Relaxed structures from a DFT study of acetic acid adsorbed on Si0.5Ge0.5(100)-(2×1), with one Cl on each dimer atom

They can include metastable forms and reference structures, such as a clean host or a free molecule. Learned potentials proposed many of the starting structures, and made any amorphous part.

A slab (C2Cl8Ge28H20O2Si28), relaxed in r2SCAN+rVV10 with the first 32 atoms held:
88
Lattice="11.0667 0 0 0 11.0667 0 0 0 32" pbc="T T F"
H 3.596 0.844 5.008
H 9.13 0.837 5.006
H 4.705 1.918 5.013
H 10.255 1.961 5.027
H 0.814 3.579 5.035
H 6.37 3.603 5.013
H 1.926 4.693 5.019
H 7.489 4.716 5.039
H 9.122 6.337 5.039
H 3.593 6.367 5
H 4.722 7.495 5.027
H 10.248 7.492 5.04
H 0.82 9.111 5.042
H 6.348 9.117 5.04
H 1.931 10.231 5.012
H 7.464 10.232 5.009
Ge 2.767 0 5.954
Ge 8.3 0 5.954
Si 0 2.767 5.954
Ge 5.533 2.767 5.954
Ge 2.767 5.533 5.954
Si 8.3 5.533 5.954
Si 0 8.3 5.954
Si 5.533 8.3 5.954
Si 1.383 1.383 7.337
Ge 6.917 1.383 7.337
Si 4.15 4.15 7.337
Ge 9.683 4.15 7.337
Si 1.383 6.917 7.337
Si 6.917 6.917 7.337
Ge 4.15 9.683 7.337
Ge 9.683 9.683 7.337
Si 2.729 2.804 8.669
Si 0.051 5.512 8.696
Ge 5.538 5.529 8.719
Ge 2.755 8.274 8.733
Si 8.257 8.306 8.68
Si 5.546 11.051 8.711
Ge 11.06 0.046 8.755
Ge 8.327 2.745 8.781
Ge 4.122 1.389 9.995
Ge 9.662 6.901 9.975
Si 1.395 9.698 10.041
Si 1.372 4.124 10.121
Si 6.937 4.162 10.071
Si 9.705 1.402 10.219
Ge 4.165 6.915 10.212
Ge 6.902 9.669 10.159
Ge 5.544 2.775 11.397
Si 8.288 5.55 11.364
Ge 11.054 8.322 11.353
Si 2.759 11.05 11.351
Ge 8.322 0.004 11.629
Si 0.034 2.765 11.558
Ge 2.742 5.476 11.602
Si 5.535 8.308 11.626
Si 1.436 1.288 12.799
Ge 9.656 4.233 12.846
Si 6.969 6.844 12.838
Si 4.095 9.779 12.822
Ge 1.299 6.961 12.9
Si 9.768 9.628 12.883
Ge 6.821 1.418 12.98
Ge 4.223 4.082 12.976
Ge 3.233 2.171 14.141
Ge 7.784 3.341 14.148
Si 6.046 5.11 14.146
Si 10.553 6.044 14.129
Ge 8.818 7.777 14.073
Ge 2.246 8.879 14.068
Si 0.481 10.601 14.056
Si 4.999 0.413 14.166
Cl 5.609 10.585 15.911
Cl 11.059 0.009 15.991
Cl 2.244 2.86 15.951
Cl 5.569 5.866 15.999
Cl 8.631 2.899 16.111
Cl 11.008 5.646 16.084
Cl 8.355 8.279 16.131
Cl 2.706 8.406 16.134
O 5.429 2.647 16.162
C 5.395 2.629 17.381
H 6.813 3.844 17.525
H 3.857 1.165 17.612
O 6.204 3.382 18.126
C 4.489 1.796 18.225
H 3.871 2.454 18.839
H 5.091 1.189 18.903

A slab (C2Cl8Ge28H20O2Si28), relaxed in r2SCAN+rVV10 with the first 32 atoms held:
88
Lattice="11.0667 0 0 0 11.0667 0 0 0 32" pbc="T T F"
H 3.596 0.844 5.008
H 9.13 0.837 5.006
H 4.705 1.918 5.013
H 10.255 1.961 5.027
H 0.814 3.579 5.035
H 6.37 3.603 5.013
H 1.926 4.693 5.019
H 7.489 4.716 5.039
H 9.122 6.337 5.039
H 3.593 6.367 5
H 4.722 7.495 5.027
H 10.248 7.492 5.04
H 0.82 9.111 5.042
H 6.348 9.117 5.04
H 1.931 10.231 5.012
H 7.464 10.232 5.009
Ge 2.767 0 5.954
Ge 8.3 0 5.954
Si 0 2.767 5.954
Ge 5.533 2.767 5.954
Ge 2.767 5.533 5.954
Si 8.3 5.533 5.954
Si 0 8.3 5.954
Si 5.533 8.3 5.954
Si 1.383 1.383 7.337
Ge 6.917 1.383 7.337
Si 4.15 4.15 7.337
Ge 9.683 4.15 7.337
Si 1.383 6.917 7.337
Si 6.917 6.917 7.337
Ge 4.15 9.683 7.337
Ge 9.683 9.683 7.337
Si 2.722 2.808 8.67
Si 0.045 5.517 8.696
Ge 5.534 5.535 8.72
Ge 2.757 8.278 8.736
Si 8.258 8.299 8.685
Si 5.544 11.044 8.704
Ge 0.004 0.041 8.758
Ge 8.332 2.748 8.775
Ge 4.114 1.377 9.977
Ge 9.661 6.897 9.995
Si 1.369 4.142 10.123
Si 6.939 4.166 10.058
Si 1.406 9.7 10.061
Si 9.715 1.405 10.207
Ge 4.154 6.915 10.219
Ge 6.888 9.654 10.153
Ge 5.546 2.76 11.346
Si 8.276 5.544 11.383
Ge 0.01 8.306 11.373
Si 2.774 11.056 11.379
Si 0.03 2.784 11.552
Ge 2.745 5.475 11.62
Si 5.524 8.3 11.644
Ge 8.328 11.057 11.583
Si 1.44 1.328 12.8
Ge 6.832 1.397 12.904
Ge 4.302 4.107 12.928
Ge 9.623 4.209 12.869
Si 6.959 6.841 12.861
Si 9.777 9.65 12.853
Si 4.084 9.756 12.873
Ge 1.314 6.96 12.961
Ge 8.827 7.808 14.04
Si 0.45 10.665 14.037
Si 5.008 0.448 14.108
Ge 3.29 2.206 14.072
Ge 7.685 3.33 14.11
Si 10.525 6.034 14.128
Ge 2.19 8.933 14.127
Si 5.976 5.247 14.296
Cl 4.377 6.267 15.311
O 7.03 5.62 15.798
Cl 10.988 0.181 15.932
Cl 5.508 11.03 16.044
Cl 2.776 2.703 16.135
Cl 8.357 2.695 16.113
Cl 10.911 5.574 16.105
Cl 8.421 8.446 16.118
Cl 2.481 8.717 16.271
H 5.564 3.734 16.94
C 6.988 5.312 17.014
H 8.437 6.453 17.301
C 5.949 4.472 17.64
O 7.886 5.812 17.806
H 5.118 5.129 17.918
H 6.342 3.995 18.534

A slab (C2Cl8Ge28H20O2Si28), relaxed in r2SCAN+rVV10 with the first 32 atoms held:
88
Lattice="11.0667 0 0 0 11.0667 0 0 0 32" pbc="T T F"
H 3.596 0.844 5.008
H 9.13 0.837 5.006
H 4.705 1.918 5.013
H 10.255 1.961 5.027
H 0.814 3.579 5.035
H 6.37 3.603 5.013
H 1.926 4.693 5.019
H 7.489 4.716 5.039
H 9.122 6.337 5.039
H 3.593 6.367 5
H 4.722 7.495 5.027
H 10.248 7.492 5.04
H 0.82 9.111 5.042
H 6.348 9.117 5.04
H 1.931 10.231 5.012
H 7.464 10.232 5.009
Ge 2.767 0 5.954
Ge 8.3 0 5.954
Si 0 2.767 5.954
Ge 5.533 2.767 5.954
Ge 2.767 5.533 5.954
Si 8.3 5.533 5.954
Si 0 8.3 5.954
Si 5.533 8.3 5.954
Si 1.383 1.383 7.337
Ge 6.917 1.383 7.337
Si 4.15 4.15 7.337
Ge 9.683 4.15 7.337
Si 1.383 6.917 7.337
Si 6.917 6.917 7.337
Ge 4.15 9.683 7.337
Ge 9.683 9.683 7.337
Si 2.724 2.81 8.666
Si 0.047 5.517 8.698
Ge 5.529 5.536 8.715
Ge 2.749 8.282 8.736
Si 8.263 8.301 8.683
Si 5.551 11.046 8.708
Ge 0.003 0.039 8.759
Ge 8.333 2.736 8.777
Ge 4.117 1.387 9.974
Si 6.933 4.16 10.042
Ge 9.668 6.904 9.995
Si 1.364 4.131 10.123
Si 1.401 9.699 10.069
Si 9.715 1.392 10.218
Ge 4.155 6.926 10.213
Ge 6.91 9.663 10.158
Si 8.27 5.535 11.349
Si 2.779 -0.001 11.364
Ge 5.538 2.776 11.355
Ge 11.062 8.321 11.396
Si 0.03 2.767 11.559
Ge 2.713 5.505 11.604
Si 5.538 8.307 11.625
Ge 8.35 11.045 11.627
Si 1.432 1.294 12.81
Ge 9.649 4.243 12.834
Si 6.973 6.838 12.823
Si 4.109 9.777 12.836
Ge 6.837 1.414 12.912
Ge 4.216 4.102 12.917
Si 9.779 9.612 12.936
Ge 1.284 6.966 12.975
Si 5.013 0.466 14.114
Ge 3.268 2.188 14.09
Ge 7.763 3.326 14.105
Si 6.04 5.087 14.1
Ge 8.783 7.763 14.116
Ge 2.271 8.897 14.108
Si 0.487 10.628 14.102
Si 10.538 6 14.192
Cl 11.04 0.333 15.939
Cl 0.046 5.101 15.947
Cl 7.809 8.485 15.922
Cl 5.57 5.569 16.037
Cl 5.475 0.077 16.07
Cl 2.793 2.671 16.149
O 10.994 8.21 16.149
Cl 3.123 8.43 16.066
Cl 8.222 2.858 16.172
C 10.962 8.216 17.368
H 1.357 9.381 17.487
H 9.376 6.811 17.628
O 0.73 8.958 18.097
C 10.031 7.43 18.229
H 9.439 8.118 18.834
H 10.615 6.814 18.914

A slab (Cl8Ge28H16Si28), relaxed in r2SCAN+rVV10 with the first 32 atoms held:
80
Lattice="11.0667 0 0 0 11.0667 0 0 0 28" pbc="T T F"
H 3.596 0.844 5.008
H 9.13 0.837 5.006
H 4.705 1.918 5.013
H 10.255 1.961 5.027
H 0.814 3.579 5.035
H 6.37 3.603 5.013
H 1.926 4.693 5.019
H 7.489 4.716 5.039
H 9.122 6.337 5.039
H 3.593 6.367 5
H 4.722 7.495 5.027
H 10.248 7.492 5.04
H 0.82 9.111 5.042
H 6.348 9.117 5.04
H 1.931 10.231 5.012
H 7.464 10.232 5.009
Ge 2.767 0 5.954
Ge 8.3 0 5.954
Si 0 2.767 5.954
Ge 5.533 2.767 5.954
Ge 2.767 5.533 5.954
Si 8.3 5.533 5.954
Si 0 8.3 5.954
Si 5.533 8.3 5.954
Si 1.383 1.383 7.337
Ge 6.917 1.383 7.337
Si 4.15 4.15 7.337
Ge 9.683 4.15 7.337
Si 1.383 6.917 7.337
Si 6.917 6.917 7.337
Ge 4.15 9.683 7.337
Ge 9.683 9.683 7.337
Si 2.725 2.804 8.668
Si 0.047 5.514 8.697
Ge 5.537 5.533 8.717
Ge 2.753 8.28 8.735
Si 8.259 8.301 8.682
Si 5.546 11.048 8.709
Ge 0.002 0.043 8.757
Ge 8.331 2.743 8.78
Ge 4.115 1.383 9.986
Ge 9.66 6.897 9.988
Si 1.367 4.126 10.12
Si 6.938 4.164 10.062
Si 1.401 9.702 10.06
Si 9.715 1.401 10.216
Ge 4.164 6.923 10.209
Ge 6.905 9.665 10.156
Ge 5.538 2.774 11.366
Si 8.281 5.54 11.376
Ge 11.055 8.322 11.365
Si 2.771 11.057 11.375
Si 0.036 2.766 11.565
Ge 2.73 5.491 11.589
Si 5.538 8.307 11.629
Ge 8.338 11.06 11.612
Si 1.436 1.297 12.824
Si 6.971 6.848 12.848
Si 4.105 9.768 12.847
Ge 6.835 1.415 12.925
Ge 4.221 4.099 12.932
Ge 9.657 4.229 12.863
Ge 1.297 6.964 12.918
Si 9.774 9.629 12.894
Si 5.016 0.446 14.127
Ge 3.272 2.183 14.111
Ge 7.763 3.326 14.13
Si 6.041 5.095 14.123
Si 10.552 6.037 14.148
Ge 8.815 7.781 14.088
Ge 2.249 8.879 14.092
Si 0.482 10.608 14.079
Cl 11.052 0.068 15.995
Cl 5.56 5.621 16.041
Cl 5.495 11.008 16.05
Cl 2.728 2.68 16.144
Cl 11.016 5.544 16.077
Cl 8.261 8.321 16.109
Cl 2.756 8.394 16.139
Cl 8.275 2.846 16.175
